Relaxed surfaces of CaBe4CN2 (P4/mmm)

Miller indices refer to the conventional cell with roughly a = 3.0 Å, c = 7.1 Å. A slab's termination, or an adsorbate's site, needn't be the most stable one. Unless it was free, the lattice is the bulk crystal's, which may come from another functional.

A (001) slab (16 Be, 4 C, 4 Ca and 8 N atoms), relaxed in r2SCAN:
32
Lattice="4.2673 0 0 0 4.2673 0 0 0 29.2608" pbc="T T F"
Ca 0 0 7.86
N 2.134 0 9.103
N 0 2.134 9.103
Be 1.093 1.093 9.975
Be 3.175 1.093 9.975
Be 1.093 3.175 9.975
Be 3.175 3.175 9.975
C 0 0 11.067
C 2.134 2.134 11.086
Be 1.065 1.065 12.148
Be 3.202 1.065 12.148
Be 1.065 3.202 12.148
Be 3.202 3.202 12.148
N 2.134 0 13.06
N 0 2.134 13.06
Ca 0 0 14.634
Ca 2.134 2.134 14.626
N 2.134 0 16.2
N 0 2.134 16.2
Be 1.069 1.069 17.113
Be 3.199 1.069 17.113
Be 1.069 3.199 17.113
Be 3.199 3.199 17.113
C 0 0 18.175
C 2.134 2.134 18.194
Be 1.041 1.041 19.286
Be 3.226 1.041 19.286
Be 1.041 3.226 19.286
Be 3.226 3.226 19.286
N 2.134 0 20.158
N 0 2.134 20.158
Ca 2.134 2.134 21.401

A (001) slab (8 Be, 2 C, 2 Ca and 4 N atoms), relaxed in r2SCAN with the first 6 atoms held:
16
Lattice="3.0174 0 0 0 3.0174 0 0 0 27.6898" pbc="T T F"
C 0 0 11.07
Be 1.509 0 12.15
Be 0 1.509 12.15
N 1.509 1.509 13.059
Ca 0 0 14.63
N 1.509 1.509 16.201
Ca 0 0 7.579
N 1.509 1.509 9.073
Be 1.509 0 10.005
Be 0 1.509 10.005
Be 1.509 0 17.14
Be 0 1.509 17.14
C 0 0 18.151
Be 1.509 0 19.382
Be 0 1.509 19.382
N 1.509 1.509 20.001

A (102) slab (20 Be, 5 C, 5 Ca and 10 N atoms), relaxed in r2SCAN:
40
Lattice="3.0174 0 0 0 9.3338 0 0 0 25.624" pbc="T T F"
Be 1.509 1.831 7.644
Be 0 4.549 7.805
N 1.509 0.171 8.12
C 0 2.695 8.113
N 1.509 5.22 8.22
Ca 0 7.455 8.251
Be 0 0.843 8.599
Be 1.509 3.531 8.809
Be 1.509 9.287 9.835
Be 0 2.557 10.02
N 1.509 7.595 10.379
C 0 0.77 10.52
Ca 0 5.41 10.511
N 1.509 3.267 10.598
Be 0 8.302 10.974
Be 1.509 1.602 11.197
Be 1.509 7.314 12.117
Be 0 0.627 12.357
N 1.509 5.639 12.674
Ca 0 3.481 12.812
C 0 8.148 12.812
N 1.509 1.323 12.95
Be 0 6.335 13.267
Be 1.509 8.981 13.507
Be 1.509 5.36 14.427
Be 0 7.993 14.65
N 1.509 3.694 15.026
Ca 0 1.552 15.113
C 0 6.192 15.104
N 1.509 8.701 15.245
Be 0 4.405 15.604
Be 1.509 7.009 15.789
Be 1.509 3.431 16.815
Be 0 6.118 17.025
N 1.509 1.742 17.404
Ca 0 8.841 17.373
C 0 4.267 17.511
N 1.509 6.791 17.504
Be 0 2.413 17.819
Be 1.509 5.131 17.98

A (103) slab (48 Be, 12 C, 12 Ca and 24 N atoms), relaxed in r2SCAN with the first 38 atoms held:
96
Lattice="6.0349 0 0 0 11.5171 0 0 0 26.2131" pbc="T T F"
Be 1.509 2.869 11.157
Be 4.526 2.869 11.157
Ca 0 6.774 11.241
Ca 3.017 6.774 11.241
Be 1.509 10.679 11.325
Be 4.526 10.679 11.325
N 1.509 8.931 11.543
N 4.526 8.931 11.543
Be 0 1.683 12.09
Be 3.017 1.683 12.09
C 0 11.347 12.174
C 3.017 11.347 12.174
Be 0 9.493 12.258
Be 3.017 9.493 12.258
N 1.509 2.245 12.805
N 4.526 2.245 12.805
Be 1.509 0.497 13.023
Be 4.526 0.497 13.023
Ca 0 4.402 13.107
Ca 3.017 4.402 13.107
Be 1.509 8.307 13.19
Be 4.526 8.307 13.19
N 1.509 6.559 13.409
N 4.526 6.559 13.409
C 0 8.975 14.039
C 3.017 8.975 14.039
Be 0 10.828 13.955
Be 3.017 10.828 13.955
Be 0 7.121 14.123
Be 3.017 7.121 14.123
N 1.509 11.391 14.67
N 4.526 11.391 14.67
Be 1.509 9.643 14.888
Be 4.526 9.643 14.888
Ca 0 2.03 14.972
Ca 3.017 2.03 14.972
Be 1.509 5.936 15.056
Be 4.526 5.936 15.056
Ca 0 0.59 7.444
Be 1.51 3.935 7.761
Be 4.524 3.935 7.761
N 1.455 2.276 7.869
N 4.579 2.276 7.869
Be 3.017 2.638 8.352
C 0 4.694 8.414
C 3.017 4.68 8.38
Be 0 6.504 8.448
Be 3.017 6.507 8.435
Be 0 2.844 8.544
N 1.51 7.111 8.984
N 4.525 7.111 8.984
Be 1.516 5.319 9.245
Be 4.519 5.319 9.245
Be 1.528 1.57 9.437
Be 4.507 1.57 9.437
Ca 3.017 9.208 9.417
Ca 0 9.13 9.522
N 1.48 11.247 9.645
N 4.555 11.247 9.645
Be 0 4.107 10.246
Be 3.017 4.058 10.177
Be 3.017 0.332 10.283
C 0 2.22 10.325
C 3.017 2.196 10.299
Be 0 0.338 10.353
N 1.515 4.653 10.926
N 4.52 4.653 10.926
N 1.502 4.151 15.287
N 4.533 4.151 15.287
C 0 6.608 15.914
C 3.017 6.585 15.888
Be 0 8.473 15.93
Be 3.017 8.467 15.861
Be 0 4.746 16.036
Be 3.017 4.697 15.967
N 1.537 9.075 16.568
N 4.497 9.075 16.568
Ca 3.017 11.191 16.691
Be 1.49 7.235 16.776
Be 4.545 7.235 16.776
Ca 0 11.114 16.796
Be 1.501 3.485 16.968
Be 4.534 3.485 16.968
N 1.508 1.693 17.229
N 4.527 1.693 17.229
Be 3.017 5.96 17.669
Be 0 2.297 17.778
Be 3.017 2.3 17.765
C 0 4.124 17.833
C 3.017 4.11 17.799
Be 0 6.166 17.861
N 1.562 6.528 18.344
N 4.473 6.528 18.344
Be 1.507 4.869 18.452
Be 4.528 4.869 18.452
Ca 3.017 8.215 18.769
